Relaxed surfaces of TiScZrAgTe6 (P312)

Miller indices refer to the conventional cell with roughly a = 7.0 Å, c = 7.0 Å. A slab's termination, or an adsorbate's site, needn't be the most stable one. Unless it was free, the lattice is the bulk crystal's, which may come from another functional.

A (0001) slab (2 Ag, 2 Sc, 12 Te, 2 Ti and 2 Zr atoms), relaxed in r2SCAN:
20
Lattice="7.0025 0 0 0 12.1287 0 0 0 22.0916" pbc="T T F"
Ag 0.07 0.009 8.043
Te 4.624 0.009 9.242
Te 1.197 2.12 9.325
Te 1.195 10.012 9.31
Te 4.613 4.16 9.387
Te 1.24 6.063 9.437
Te 4.621 7.957 9.373
Zr 3.576 2.017 11.023
Ti 3.462 6.062 11.043
Sc 3.561 10.109 11.006
Ti 0.039 12.126 11.048
Sc 6.943 4.044 11.085
Zr 6.927 8.081 11.068
Te 2.261 -0.001 12.654
Te 5.883 1.893 12.719
Te 5.891 10.224 12.704
Te 2.306 3.948 12.781
Te 2.305 8.185 12.767
Te 5.88 6.073 12.85
Ag 3.431 6.073 14.049

A (0001) slab with H added as an adsorbate (2 Ag, 1 H, 2 Sc, 12 Te, 2 Ti and 2 Zr atoms), relaxed in r2SCAN with the first 13 atoms held:
21
Lattice="7.0025 0 0 0 12.1287 0 0 0 22.0916" pbc="T T F"
Ag 0.07 0.009 6.793
Te 4.624 0.009 7.992
Te 1.197 2.12 8.075
Te 4.613 4.16 8.137
Te 4.621 7.957 8.123
Te 1.195 10.012 8.06
Te 1.24 6.063 8.187
Zr 3.576 2.017 9.773
Sc 6.943 4.044 9.835
Ti 3.462 6.062 9.793
Zr 6.927 8.081 9.818
Sc 3.561 10.109 9.756
Ti 0.039 12.126 9.798
H 0.406 11.454 11.412
Te 2.393 0.013 11.497
Te 5.899 1.886 11.476
Te 2.309 3.958 11.527
Te 2.311 8.175 11.522
Te 5.823 10.106 11.541
Te 5.882 6.06 11.6
Ag 3.443 6.069 12.807

A (0001) slab with H added as an adsorbate (2 Ag, 1 H, 2 Sc, 12 Te, 2 Ti and 2 Zr atoms), relaxed in r2SCAN with the first 13 atoms held:
21
Lattice="7.0025 0 0 0 12.1287 0 0 0 22.0916" pbc="T T F"
Ag 0.07 0.009 6.793
Te 4.624 0.009 7.992
Te 1.197 2.12 8.075
Te 4.613 4.16 8.137
Te 4.621 7.957 8.123
Te 1.195 10.012 8.06
Te 1.24 6.063 8.187
Zr 3.576 2.017 9.773
Sc 6.943 4.044 9.835
Ti 3.462 6.062 9.793
Zr 6.927 8.081 9.818
Sc 3.561 10.109 9.756
Ti 0.039 12.126 9.798
Te 2.261 0.032 11.453
Te 5.88 1.885 11.489
Te 2.302 3.962 11.527
Te 5.871 6.075 11.603
Te 2.254 8.256 11.557
Te 5.985 10.244 11.633
H 4.286 10.833 11.581
Ag 3.405 6.117 12.763

A (0001) slab with CO added as an adsorbate (2 Ag, 1 C, 1 O, 2 Sc, 12 Te, 2 Ti and 2 Zr atoms), relaxed in r2SCAN with the first 13 atoms held:
22
Lattice="7.0025 0 0 0 12.1287 0 0 0 22.0916" pbc="T T F"
Ag 0.07 0.009 6.793
Te 4.624 0.009 7.992
Te 1.197 2.12 8.075
Te 4.613 4.16 8.137
Te 4.621 7.957 8.123
Te 1.195 10.012 8.06
Te 1.24 6.063 8.187
Zr 3.576 2.017 9.773
Sc 6.943 4.044 9.835
Ti 3.462 6.062 9.793
Zr 6.927 8.081 9.818
Sc 3.561 10.109 9.756
Ti 0.039 12.126 9.798
Te 2.264 0 11.407
Te 5.885 1.895 11.472
Te 2.327 3.988 11.506
Te 2.323 8.145 11.493
Te 5.894 10.222 11.459
Te 5.835 6.073 11.579
Ag 3.428 6.077 12.98
C 3.333 6.053 15.042
O 3.26 6.031 16.168
